Relaxed crystal structures

K2SnF6 (P-3m1), relaxed in r2SCAN:
{"group": "P-3m1", "cell": {"a": 5.859, "c": 4.614}, "sites": [["K", "2d", "1/3", "2/3", 0.3011], ["Sn", "1a", 0, 0, 0], ["F", "6i", 0.1631, 0.8369, 0.767]]}

Rb2SiF6 (P-3m1), relaxed in PBEsol:
{"group": "P-3m1", "cell": {"a": 5.726, "c": 4.791}, "sites": [["Rb", "2d", "1/3", "2/3", 0.2975], ["Si", "1a", 0, 0, 0], ["F", "6i", 0.1418, 0.8582, 0.7974]]}

K2SiF6 (P-3m1), relaxed in PBEsol:
{"group": "P-3m1", "cell": {"a": 5.517, "c": 4.632}, "sites": [["K", "2d", "1/3", "2/3", 0.2953], ["Si", "1a", 0, 0, 0], ["F", "6i", 0.1471, 0.8529, 0.791]]}
